Relaxed crystal structures

LiBaPb3 (I4mm), relaxed in r2SCAN:
{"group": "I4mm", "cell": {"a": 5.161, "c": 11.689}, "sites": [["Ba", "2a", 0, 0, 0], ["Li", "2a", 0, 0, 0.3533], ["Pb", "2a", 0, 0, 0.5905], ["Pb", "4b", 0, 0.5, 0.2483]]}

BaMgSn3 (I4mm), relaxed in r2SCAN:
{"group": "I4mm", "cell": {"a": 5.269, "c": 11.21}, "sites": [["Ba", "2a", 0, 0, 0], ["Mg", "2a", 0, 0, 0.3623], ["Sn", "2a", 0, 0, 0.616], ["Sn", "4b", 0, 0.5, 0.2462]]}

NaBaPb3 (I4mm), relaxed in r2SCAN:
{"group": "I4mm", "cell": {"a": 5.21, "c": 13.006}, "sites": [["Ba", "2a", 0, 0, 0], ["Na", "2a", 0, 0, 0.3513], ["Pb", "2a", 0, 0, 0.5834], ["Pb", "4b", 0, 0.5, 0.2215]]}

LiBaSn3 (I-4m2), relaxed in r2SCAN:
{"group": "I-4m2", "cell": {"a": 4.771, "c": 13.23}, "sites": [["Li", "2a", 0, 0, 0], ["Ba", "2c", 0, 0.5, 0.25], ["Sn", "2b", 0, 0, 0.5], ["Sn", "4f", 0, 0.5, 0.6357]]}

LiBaSn3 (Pnma), relaxed in r2SCAN:
{"group": "Pnma", "cell": {"a": 9.927, "b": 4.997, "c": 11.683}, "sites": [["Ba", "4c", 0.8739, 0.25, 0.7534], ["Li", "4c", 0.8808, 0.25, 0.37], ["Sn", "4c", 0.8707, 0.25, 0.1334], ["Sn", "4c", 0.1379, 0.25, 0.0063], ["Sn", "4c", 0.6127, 0.25, -0.0091]]}

BaMgSn3 (Pnma), relaxed in r2SCAN:
{"group": "Pnma", "cell": {"a": 11.107, "b": 5.02, "c": 11.253}, "sites": [["Ba", "4c", 0.8731, 0.25, 0.7581], ["Mg", "4c", 0.885, 0.25, 0.3901], ["Sn", "4c", 0.8744, 0.25, 0.135], ["Sn", "4c", 0.1254, 0.25, 0.0064], ["Sn", "4c", 0.6334, 0.25, 0.0145]]}

LiBaSn3 (Cmcm), relaxed in r2SCAN:
{"group": "Cmcm", "cell": {"a": 7.207, "b": 11.673, "c": 6.903}, "sites": [["Ba", "4c", 0, 0.7624, 0.25], ["Li", "4c", 0, 0.371, 0.25], ["Sn", "4c", 0, 0.1349, 0.25], ["Sn", "8e", 0.267, 0, 0]]}

LiBaSn3 (R-3m), relaxed in r2SCAN:
{"group": "R-3m", "cell": {"a": 4.678, "c": 49.321}, "sites": [["Ba", "6c", 0, 0, 0.0573], ["Li", "6c", 0, 0, 0.1479], ["Sn", "6c", 0, 0, 0.3216], ["Sn", "6c", 0, 0, 0.4357], ["Sn", "6c", 0, 0, 0.206]]}
